Relaxed point defects in BiOCl (P4/nmm)

Each is one defect in a periodic cell, named by the atoms that it adds and removes. Nearby atoms may have rearranged, and its site needn't be the most stable one. Unless it was free, the lattice is the bulk crystal's, which may come from another functional.

F in place of one O atom (Bi16Cl16FO15, charge -1), loosely relaxed in r2SCAN+rVV10:
48
Lattice="0 7.7734 -7.3769 7.7734 0 -7.3769 -7.7734 0 -7.3769" pbc="T T T"
Cl -1.021 6.782 -19.565
Cl 0.878 4.903 -17.344
Bi 2.909 6.709 -16.051
Bi -4.87 7.191 -16.116
Bi -0.978 2.945 -16.019
Bi -0.96 6.792 -16.023
O -4.851 4.871 -14.761
O -0.975 4.872 -14.784
O 2.91 4.859 -14.752
O 0.992 6.802 -14.785
O 4.831 6.798 -14.777
O 0.982 2.809 -14.719
O -6.765 6.946 -14.733
O -2.939 6.933 -14.723
Bi -2.971 4.914 -13.551
Bi 1.027 4.816 -13.542
Bi 4.786 4.81 -13.536
Bi 0.73 0.985 -13.322
Cl -4.857 2.937 -12.165
Cl -1.013 2.972 -12.176
Cl -0.931 6.764 -12.174
Cl 2.915 6.808 -12.167
Cl 2.893 3.193 -11.977
Cl -4.84 6.62 -12.032
Cl -2.771 0.997 -10.156
Cl 0.954 0.983 -9.997
Cl 4.877 0.984 -9.996
Cl 4.976 4.844 -9.96
Cl -2.828 4.869 -9.916
Cl 0.863 4.872 -9.912
Bi -4.846 2.526 -8.707
Bi 2.919 3.022 -8.678
Bi -0.955 2.952 -8.629
Bi -0.994 6.784 -8.633
O 2.915 0.985 -7.46
O -0.906 0.976 -7.356
O 6.737 0.981 -7.356
O -2.935 2.793 -7.352
O 0.995 2.939 -7.402
O 4.844 2.934 -7.412
O -0.97 4.872 -7.38
F -4.857 1.088 -6.447
Bi 1.048 0.983 -6.181
Bi 4.782 0.981 -6.181
Bi 1.044 4.924 -6.171
Bi -2.672 0.963 -5.945
Cl -0.923 2.955 -4.811
Cl 0.828 0.966 -2.778

F in place of one O atom (Bi16Cl16FO15, charge -3), loosely relaxed in r2SCAN+rVV10:
48
Lattice="0 7.7734 -7.3769 7.7734 0 -7.3769 -7.7734 0 -7.3769" pbc="T T T"
Cl -0.905 6.704 -19.69
Cl 0.836 4.995 -17.356
Bi -4.863 6.515 -16.178
Bi -1.041 2.955 -15.989
Bi 2.907 6.74 -15.951
Bi -1.037 6.867 -15.978
O 0.699 3.29 -14.798
O -6.63 6.819 -14.805
O -2.931 2.911 -14.715
O -1.136 5.016 -14.717
O -3.084 6.792 -14.712
O 0.943 6.83 -14.747
O 4.87 6.786 -14.725
O 2.907 4.9 -14.644
Bi 1.58 1.079 -13.615
Bi 4.869 4.834 -13.492
Bi -2.961 4.851 -13.446
Bi 0.84 4.944 -13.442
Cl -0.965 3.148 -12.198
Cl -4.869 2.87 -12.123
Cl -0.952 6.772 -12.075
Cl 2.968 6.873 -12.081
Cl 2.886 3.112 -12.043
Cl -4.762 6.48 -11.876
Cl -2.252 1.032 -10.407
Cl 4.791 0.939 -9.984
Cl 4.866 4.848 -10.022
Cl 1.091 0.956 -9.948
Cl 0.934 4.769 -9.936
Cl -2.811 4.855 -9.837
F -4.156 0.813 -8.708
Bi -1.083 2.848 -8.581
Bi 2.874 2.792 -8.568
Bi -0.934 6.861 -8.562
Bi -5.068 2.874 -8.47
O 6.723 0.996 -7.463
O -0.966 0.947 -7.375
O 2.909 4.756 -7.381
O 2.926 0.93 -7.312
O -2.96 2.867 -7.304
O 0.971 2.869 -7.333
O -0.929 4.869 -7.345
Bi 0.904 0.978 -6.091
Bi 4.976 0.956 -6.104
Bi 0.967 4.87 -6.091
Bi -3.221 0.863 -5.965
Cl -0.895 2.988 -4.781
Cl 0.856 1.012 -2.605

F in place of one O atom (Bi16Cl16FO15, charge -2, atomic moments summing to 0.7 μB), loosely relaxed in r2SCAN+rVV10:
48
Lattice="0 7.7734 -7.3769 7.7734 0 -7.3769 -7.7734 0 -7.3769" pbc="T T T"
Cl -1.02 6.775 -19.56
Cl 0.877 4.888 -17.331
Bi -4.86 7.221 -16.105
Bi -0.972 2.947 -16
Bi 2.911 6.711 -16.038
Bi -0.97 6.797 -16
O -0.969 4.872 -14.77
O 0.994 6.803 -14.773
O 4.833 6.801 -14.768
O 0.998 2.798 -14.719
O -4.855 4.869 -14.742
O 2.911 4.875 -14.74
O -2.943 6.947 -14.718
O -6.766 6.953 -14.733
Bi 1.027 4.82 -13.541
Bi 4.795 4.807 -13.544
Bi -2.969 4.923 -13.545
Bi 0.731 0.995 -13.319
Cl -4.869 2.918 -12.164
Cl -0.998 2.979 -12.165
Cl -0.945 6.765 -12.164
Cl 2.928 6.827 -12.161
Cl 2.9 3.16 -11.991
Cl -4.843 6.602 -12.004
Cl -2.718 0.99 -10.155
Cl 0.965 0.989 -9.979
Cl 4.866 0.984 -9.979
Cl 4.962 4.857 -9.953
Cl -2.828 4.87 -9.908
Cl 0.878 4.877 -9.907
Bi -4.856 2.519 -8.722
Bi 2.921 3.032 -8.663
Bi -0.96 2.947 -8.62
Bi -0.987 6.798 -8.621
O 2.916 0.986 -7.447
O -2.949 2.792 -7.355
O 0.997 2.941 -7.393
O 4.838 2.94 -7.397
O -0.971 4.873 -7.383
O -0.904 0.983 -7.349
O 6.735 0.988 -7.35
F -4.859 1.01 -6.427
Bi 1.042 0.991 -6.179
Bi 4.79 0.979 -6.179
Bi 1.035 4.934 -6.172
Bi -2.675 0.973 -5.942
Cl -0.923 2.968 -4.806
Cl 0.772 0.984 -2.778
